Relaxed structures: Pbcn MgTe2O5(001) on F-43m InP(110)

1 cell of MgTe2O5(001) on 3 of InP(110), with [100] along [1-1-2]; the film is strained by −0.1% and −3.7% in the plane and +1.9% along its normal. The learned potential PET-MAD placed the film on the substrate, for up to three pairs of terminations. DFT then relaxed up to 6 Å on each side of the interface, with the rest of the substrate held and the rest of the film rigid, and the same atoms of each slab alone.

The interface (33 In, 14 Mg, 70 O, 33 P and 28 Te atoms), relaxed in r2SCAN+rVV10:
178
Lattice="4.162 5.886 0 -8.3241 5.886 0 0 0 57.6" pbc="T T F"
P -2.083 4.235 6.827
P 2.079 4.235 6.827
P -2.083 10.121 6.827
In -4.165 5.468 7.488
In -0.003 5.468 7.488
In -4.165 11.354 7.488
In -2.078 2.93 9.047
In -6.24 8.816 9.047
In -2.078 8.816 9.047
P 0.002 1.466 9.147
P -4.16 7.352 9.147
P 0.002 7.352 9.147
P -2.08 4.383 11.181
P 2.082 4.383 11.181
In -4.16 5.865 11.241
In 0.002 5.865 11.241
P -2.08 10.269 11.181
In -4.16 11.752 11.241
P 0 1.472 13.287
In -2.081 2.943 13.287
In 2.081 2.943 13.287
P -4.162 7.357 13.287
P 0 7.357 13.287
In -2.081 8.829 13.287
In 0 0 15.368
P -6.243 4.414 15.368
P -2.081 4.415 15.368
P 2.081 4.415 15.368
In -4.162 5.886 15.368
In 0 5.886 15.368
P 0 1.472 17.449
In -2.081 2.943 17.449
In 2.081 2.943 17.449
P -4.162 7.357 17.449
P 0 7.357 17.449
In -2.081 8.829 17.449
In 0 0 19.53
P -6.243 4.414 19.53
P -2.081 4.415 19.53
P 2.081 4.415 19.53
In -4.162 5.886 19.53
In 0 5.886 19.53
P 0 1.472 21.611
In -2.081 2.943 21.611
In 2.081 2.943 21.611
P -4.162 7.357 21.611
P 0 7.357 21.611
In -2.081 8.829 21.611
P -2.074 4.401 23.7
P 2.069 4.427 23.657
In -4.149 5.872 23.692
In -0.016 5.915 23.72
P -2.084 10.286 23.711
In -4.165 11.762 23.661
P -0.024 1.55 25.698
In -6.178 8.766 25.67
P -4.128 7.291 25.809
P -0.012 7.408 25.827
In -2.113 8.869 25.85
In -2.114 3.037 25.869
In -4.121 11.509 27.406
In -0.006 5.581 27.593
P 2.151 4.279 27.744
In -4.229 5.613 27.765
P -2.103 4.242 28.086
P -2.158 10.177 28.055
O -4.324 6.716 29.759
Te -2.601 7.543 29.838
Te 0.567 3.317 29.871
O 0.525 5.199 30.02
O -6.269 8.688 30.883
O -1.729 6.427 31.042
O -2.888 8.896 31.112
O -7.802 6.36 31.273
Mg -5.808 6.599 31.251
O -0.68 3.046 31.392
Mg 0.387 6.586 31.45
O 0.047 8.55 31.578
O -5.43 4.982 32.401
O 2.125 6.614 32.41
Te -0.339 1.471 32.59
Te -1.369 9.031 32.662
Te -1.957 4.877 32.77
Te -5.084 9.365 32.767
O -5.168 7.506 32.937
O -0.302 5.677 33.092
O 1.76 3.835 33.843
O -2.874 6.029 33.935
O -1.681 3.492 34.2
Mg -4.917 5.903 34.23
Mg 1.36 5.832 34.27
O -3.759 9.477 34.276
O -4.495 3.819 34.549
O 3.35 6.109 34.68
O -6.52 5.706 35.459
O 0.948 7.433 35.465
Te -3.033 3.373 35.666
Te -4.023 10.809 35.749
Te 0.67 3.064 35.843
Te -2.503 7.405 35.759
O 0.799 4.896 36.044
O -4.198 6.68 36.024
O -6.125 8.531 36.843
O -1.522 6.258 36.868
O -2.77 8.775 37.21
O -0.698 2.878 37.316
Mg -5.765 6.498 37.269
Mg 0.475 6.496 37.269
O -7.763 6.257 37.673
O 0.119 8.525 37.7
O -5.434 4.899 38.492
O 2.045 6.671 38.513
Te -1.414 8.956 38.69
Te -0.426 1.519 38.774
Te -1.944 4.922 38.789
Te -5.117 9.26 38.873
O -0.251 5.65 39.05
O -5.251 7.429 39.071
O 1.675 3.802 39.868
O -2.925 6.068 39.898
O -1.673 3.557 40.243
Mg -4.925 5.829 40.297
Mg 1.317 5.83 40.297
O -3.751 9.444 40.347
O -4.568 3.799 40.728
O 3.32 6.07 40.694
O -6.492 5.653 41.543
O 0.993 7.427 41.522
Te -3.033 3.373 41.719
Te -2.503 7.405 41.812
Te -4.023 10.809 41.802
Te 0.67 3.064 41.895
O 0.799 4.896 42.097
O -4.198 6.68 42.077
O -1.522 6.258 42.921
O -6.125 8.531 42.896
Mg -5.765 6.498 43.322
Mg 0.475 6.496 43.321
O -2.77 8.775 43.262
O -0.698 2.878 43.369
O -7.763 6.257 43.726
O 0.119 8.525 43.753
O -5.434 4.899 44.545
O 2.045 6.671 44.566
Te -1.414 8.956 44.743
Te -0.426 1.519 44.827
Te -1.944 4.922 44.842
Te -5.117 9.26 44.926
O -0.251 5.65 45.103
O -5.251 7.429 45.124
O 1.717 3.794 45.984
O -2.855 6.115 45.975
O -1.705 3.549 46.288
Mg -4.91 5.848 46.348
Mg 1.32 5.831 46.344
O -3.779 9.421 46.425
O -4.508 3.869 46.749
O 3.33 6.052 46.722
O 0.945 7.455 47.542
O -6.567 5.717 47.56
Te -3.026 3.411 47.802
Te -2.455 7.366 47.92
Te -4.057 10.779 47.873
Te 0.706 3.049 47.976
O 0.781 4.899 48.123
O -4.171 6.678 48.116
O -6.162 8.539 49.044
O -1.596 6.202 49.079
Mg 0.372 6.491 49.231
Mg -5.805 6.582 49.23
O -2.787 8.869 49.368
O -0.745 2.924 49.489
O -7.825 6.31 49.817
O -0.011 8.515 49.757
O -5.298 5.148 50.484
O 1.897 6.48 50.478
Te -1.451 9.241 50.709
Te -0.694 1.495 50.78

The strained slab of Pbcn MgTe2O5(001) alone (14 Mg, 70 O and 28 Te atoms), relaxed in r2SCAN+rVV10:
112
Lattice="4.162 5.886 0 -8.3241 5.886 0 0 0 34.56" pbc="T T F"
Te -2.76 7.352 6.796
Te 0.659 3.343 6.854
O 1.113 5.063 7.244
O -4.206 6.347 7.268
O -1.435 6.312 7.563
O -6.216 8.372 7.629
O -2.777 8.747 8.12
O -0.64 2.948 8.217
Mg -5.857 6.454 8.34
Mg 0.476 6.579 8.331
O -7.826 6.161 8.561
O 0.11 8.537 8.576
O -5.467 4.867 9.479
O 2.096 6.697 9.481
Te -1.354 8.912 9.619
Te -0.349 1.471 9.67
Te -1.966 4.891 9.697
Te -5.099 9.29 9.764
O -0.339 5.742 10.011
O -5.328 7.464 10.034
O 1.757 3.885 10.811
O -2.92 6.037 10.831
O -1.724 3.533 11.109
Mg -4.933 5.834 11.233
Mg 1.334 5.862 11.226
O -3.782 9.475 11.236
O -4.543 3.804 11.66
O 3.375 6.138 11.659
O -6.521 5.699 12.466
O 0.97 7.434 12.453
Te -3.03 3.379 12.648
Te -2.5 7.411 12.741
Te -4.02 10.815 12.731
Te 0.673 3.07 12.824
O 0.802 4.901 13.026
O -4.195 6.686 13.006
O -1.519 6.264 13.85
O -6.122 8.537 13.825
O -2.767 8.781 14.191
O -0.695 2.884 14.298
Mg -5.762 6.504 14.251
Mg 0.478 6.502 14.25
O -7.76 6.263 14.655
O 0.122 8.531 14.682
O -5.431 4.905 15.474
O 2.048 6.677 15.495
Te -1.411 8.961 15.672
Te -0.423 1.525 15.756
Te -1.941 4.928 15.771
Te -5.114 9.266 15.855
O -0.248 5.656 16.032
O -5.248 7.435 16.053
O 1.678 3.808 16.849
O -2.922 6.074 16.88
O -1.67 3.562 17.225
Mg -4.922 5.835 17.279
Mg 1.32 5.836 17.279
O -3.748 9.45 17.329
O -4.565 3.805 17.71
O 3.323 6.076 17.675
O -6.489 5.659 18.525
O 0.996 7.433 18.504
Te -3.03 3.379 18.701
Te -2.5 7.411 18.794
Te -4.02 10.815 18.784
Te 0.673 3.07 18.877
O 0.802 4.901 19.079
O -4.195 6.686 19.058
O -1.519 6.264 19.903
O -6.122 8.537 19.878
O -2.767 8.781 20.244
Mg -5.762 6.504 20.304
Mg 0.478 6.502 20.303
O -0.695 2.884 20.351
O -7.76 6.263 20.707
O 0.122 8.531 20.735
O -5.431 4.905 21.527
O 2.048 6.677 21.548
Te -1.411 8.961 21.725
Te -0.423 1.525 21.808
Te -1.941 4.928 21.824
Te -5.114 9.266 21.908
O -0.248 5.656 22.085
O -5.248 7.435 22.105
O 1.72 3.8 22.966
O -2.852 6.121 22.957
O -1.702 3.555 23.27
Mg 1.323 5.837 23.326
Mg -4.907 5.854 23.33
O -3.776 9.427 23.407
O -4.505 3.874 23.731
O 3.333 6.058 23.704
O -6.564 5.723 24.542
O 0.948 7.461 24.524
Te -3.023 3.417 24.784
Te -2.452 7.372 24.901
Te -4.054 10.785 24.855
Te 0.709 3.055 24.958
O 0.784 4.904 25.105
O -4.168 6.684 25.098
O -6.159 8.545 26.026
O -1.593 6.208 26.061
Mg 0.375 6.497 26.213
Mg -5.802 6.588 26.212
O -2.784 8.875 26.349
O -0.742 2.93 26.471
O -0.008 8.521 26.739
O -7.822 6.316 26.798
O -5.295 5.154 27.466
O 1.9 6.486 27.46
Te -1.448 9.247 27.691
Te -0.691 1.501 27.762
